Relaxed surfaces of Cu11S9 (R3m)

Miller indices refer to the conventional cell with roughly a = 3.8 Å, c = 77.6 Å. A slab's termination, or an adsorbate's site, needn't be the most stable one. Unless it was free, the lattice is the bulk crystal's, which may come from another functional.

A (0001) slab (11 Cu and 9 S atoms), relaxed in r2SCAN with the first 14 atoms held:
20
Lattice="3.789 0 0 -1.8945 3.2814 0 0 0 38.0983" pbc="T T F"
Cu 0 0 10.572
S 1.894 1.094 10.702
Cu 1.894 1.094 13.054
S 0 2.188 13.707
S 0 2.188 15.812
Cu 0 0 16.5
S 0 0 18.84
Cu 1.894 1.094 18.845
Cu 0 0 21.178
S 0 2.188 21.873
S 0 2.188 23.978
Cu 1.894 1.094 24.648
S 1.894 1.094 26.937
Cu 0 0 27.463
S 0 0 7.091
Cu 0 2.188 7.202
Cu 1.894 1.094 8.454
Cu 1.894 1.094 29.185
Cu 0 2.188 30.448
S 0 0 30.587

A (0001) slab with H added as an adsorbate (33 Cu, 1 H and 27 S atoms), relaxed in r2SCAN with the first 51 atoms held:
61
Lattice="0 6.5627 0 -5.6835 3.2814 0 0 0 38.0983" pbc="T T F"
S 0 0 6.261
S -1.894 3.281 6.261
S -3.789 6.563 6.261
Cu -3.789 2.188 6.4
Cu 0 2.188 6.4
Cu -1.894 5.469 6.4
Cu -1.894 1.094 7.664
Cu -3.789 4.375 7.664
Cu 0 4.375 7.664
Cu 0 0 9.385
Cu -1.894 3.281 9.385
Cu -3.789 6.563 9.385
S -1.894 1.094 9.911
S -3.789 4.375 9.911
S 0 4.375 9.911
Cu -1.894 1.094 12.2
Cu -3.789 4.375 12.2
Cu 0 4.375 12.2
S -3.789 2.188 12.871
S 0 2.188 12.871
S -1.894 5.469 12.871
S -3.789 2.188 14.975
S 0 2.188 14.975
S -1.894 5.469 14.975
Cu 0 0 15.67
Cu -1.894 3.281 15.67
Cu -3.789 6.563 15.67
S 0 0 18.009
Cu -1.894 1.094 18.004
S -1.894 3.281 18.009
Cu -3.789 4.375 18.004
Cu 0 4.375 18.004
S -3.789 6.563 18.009
Cu 0 0 20.349
Cu -1.894 3.281 20.349
Cu -3.789 6.563 20.349
S -3.789 2.188 21.036
S 0 2.188 21.036
S -1.894 5.469 21.036
S -3.789 2.188 23.142
S 0 2.188 23.142
S -1.894 5.469 23.142
Cu -1.894 1.094 23.794
Cu -3.789 4.375 23.794
Cu 0 4.375 23.794
S -1.894 1.094 26.146
S -3.789 4.375 26.146
S 0 4.375 26.146
Cu 0 0 26.276
Cu -1.894 3.281 26.276
Cu -3.789 6.563 26.276
Cu -0.475 4.217 28.249
Cu -2.961 4.853 28.212
Cu -2.269 7.325 28.249
Cu -2.345 2.937 29.782
Cu -4.313 6.345 29.782
S -4.367 4.041 29.905
Cu -0.641 6.193 29.986
S -0.527 4.031 30.391
S -2.457 7.372 30.391
H -4.065 4.216 31.212

A (0001) slab with H added as an adsorbate (33 Cu, 1 H and 27 S atoms), relaxed in r2SCAN with the first 51 atoms held:
61
Lattice="0 6.5627 0 -5.6835 3.2814 0 0 0 38.0983" pbc="T T F"
S 0 0 5.841
S -1.894 3.281 5.841
S -3.789 6.563 5.841
Cu -3.789 2.188 5.952
Cu 0 2.188 5.952
Cu -1.894 5.469 5.952
Cu -1.894 1.094 7.204
Cu -3.789 4.375 7.204
Cu 0 4.375 7.204
Cu 0 0 9.322
Cu -1.894 3.281 9.322
Cu -3.789 6.563 9.322
S -1.894 1.094 9.452
S -3.789 4.375 9.452
S 0 4.375 9.452
Cu -1.894 1.094 11.804
Cu -3.789 4.375 11.804
Cu 0 4.375 11.804
S -3.789 2.188 12.457
S 0 2.188 12.457
S -1.894 5.469 12.457
S -3.789 2.188 14.562
S 0 2.188 14.562
S -1.894 5.469 14.562
Cu 0 0 15.25
Cu -1.894 3.281 15.25
Cu -3.789 6.563 15.25
S 0 0 17.59
Cu -1.894 1.094 17.595
S -1.894 3.281 17.59
Cu -3.789 4.375 17.595
Cu 0 4.375 17.595
S -3.789 6.563 17.59
Cu 0 0 19.928
Cu -1.894 3.281 19.928
Cu -3.789 6.563 19.928
S -3.789 2.188 20.623
S 0 2.188 20.623
S -1.894 5.469 20.623
S -3.789 2.188 22.728
S 0 2.188 22.728
S -1.894 5.469 22.728
Cu -1.894 1.094 23.398
Cu -3.789 4.375 23.398
Cu 0 4.375 23.398
S -1.894 1.094 25.687
S -3.789 4.375 25.687
S 0 4.375 25.687
Cu 0 0 26.213
Cu -1.894 3.281 26.213
Cu -3.789 6.563 26.213
Cu -2.23 1.297 27.902
Cu -3.454 4.569 27.903
Cu -5.676 7.264 27.902
S -1.899 3.282 29.24
S -3.791 6.559 29.24
Cu -0.005 2.032 29.402
Cu -1.754 5.55 29.389
Cu -3.927 8.824 29.402
S -0.001 6.562 30.224
H -0.011 6.556 31.573

A (0001) slab (33 Cu and 27 S atoms), relaxed in r2SCAN with the first 51 atoms held:
60
Lattice="0 6.5627 0 -5.6835 3.2814 0 0 0 38.0983" pbc="T T F"
S 0 0 6.261
S -1.894 3.281 6.261
S -3.789 6.563 6.261
Cu -3.789 2.188 6.4
Cu 0 2.188 6.4
Cu -1.894 5.469 6.4
Cu -1.894 1.094 7.664
Cu -3.789 4.375 7.664
Cu 0 4.375 7.664
Cu 0 0 9.385
Cu -1.894 3.281 9.385
Cu -3.789 6.563 9.385
S -1.894 1.094 9.911
S -3.789 4.375 9.911
S 0 4.375 9.911
Cu -1.894 1.094 12.2
Cu -3.789 4.375 12.2
Cu 0 4.375 12.2
S -3.789 2.188 12.871
S 0 2.188 12.871
S -1.894 5.469 12.871
S -3.789 2.188 14.975
S 0 2.188 14.975
S -1.894 5.469 14.975
Cu 0 0 15.67
Cu -1.894 3.281 15.67
Cu -3.789 6.563 15.67
S 0 0 18.009
Cu -1.894 1.094 18.004
S -1.894 3.281 18.009
Cu -3.789 4.375 18.004
Cu 0 4.375 18.004
S -3.789 6.563 18.009
Cu 0 0 20.349
Cu -1.894 3.281 20.349
Cu -3.789 6.563 20.349
S -3.789 2.188 21.036
S 0 2.188 21.036
S -1.894 5.469 21.036
S -3.789 2.188 23.142
S 0 2.188 23.142
S -1.894 5.469 23.142
Cu -1.894 1.094 23.794
Cu -3.789 4.375 23.794
Cu 0 4.375 23.794
S -1.894 1.094 26.146
S -3.789 4.375 26.146
S 0 4.375 26.146
Cu 0 0 26.276
Cu -1.894 3.281 26.276
Cu -3.789 6.563 26.276
Cu -1.884 1.124 28.296
Cu -3.815 4.36 28.295
Cu -5.652 7.65 28.296
Cu -5.676 3.286 30.125
Cu -1.885 3.288 30.127
Cu -3.779 6.568 30.127
S -1.886 1.099 30.428
S -3.781 4.38 30.427
S -5.675 7.661 30.428

A (0001) slab (33 Cu and 27 S atoms), relaxed in r2SCAN with the first 51 atoms held:
60
Lattice="0 6.5627 0 -5.6835 3.2814 0 0 0 38.0983" pbc="T T F"
S 0 0 5.841
S -1.894 3.281 5.841
S -3.789 6.563 5.841
Cu -3.789 2.188 5.952
Cu 0 2.188 5.952
Cu -1.894 5.469 5.952
Cu -1.894 1.094 7.204
Cu -3.789 4.375 7.204
Cu 0 4.375 7.204
Cu 0 0 9.322
Cu -1.894 3.281 9.322
Cu -3.789 6.563 9.322
S -1.894 1.094 9.452
S -3.789 4.375 9.452
S 0 4.375 9.452
Cu -1.894 1.094 11.804
Cu -3.789 4.375 11.804
Cu 0 4.375 11.804
S -3.789 2.188 12.457
S 0 2.188 12.457
S -1.894 5.469 12.457
S -3.789 2.188 14.562
S 0 2.188 14.562
S -1.894 5.469 14.562
Cu 0 0 15.25
Cu -1.894 3.281 15.25
Cu -3.789 6.563 15.25
S 0 0 17.59
Cu -1.894 1.094 17.595
S -1.894 3.281 17.59
Cu -3.789 4.375 17.595
Cu 0 4.375 17.595
S -3.789 6.563 17.59
Cu 0 0 19.928
Cu -1.894 3.281 19.928
Cu -3.789 6.563 19.928
S -3.789 2.188 20.623
S 0 2.188 20.623
S -1.894 5.469 20.623
S -3.789 2.188 22.728
S 0 2.188 22.728
S -1.894 5.469 22.728
Cu -1.894 1.094 23.398
Cu -3.789 4.375 23.398
Cu 0 4.375 23.398
S -1.894 1.094 25.687
S -3.789 4.375 25.687
S 0 4.375 25.687
Cu 0 0 26.213
Cu -1.894 3.281 26.213
Cu -3.789 6.563 26.213
Cu -3.273 4.673 27.893
Cu -0.516 4.673 27.893
Cu -1.895 7.061 27.893
Cu -3.788 2.188 28.945
Cu -5.683 5.47 28.945
S -1.894 3.306 29.336
S -3.768 6.551 29.336
S -0.02 6.551 29.334
Cu -1.894 5.469 29.867
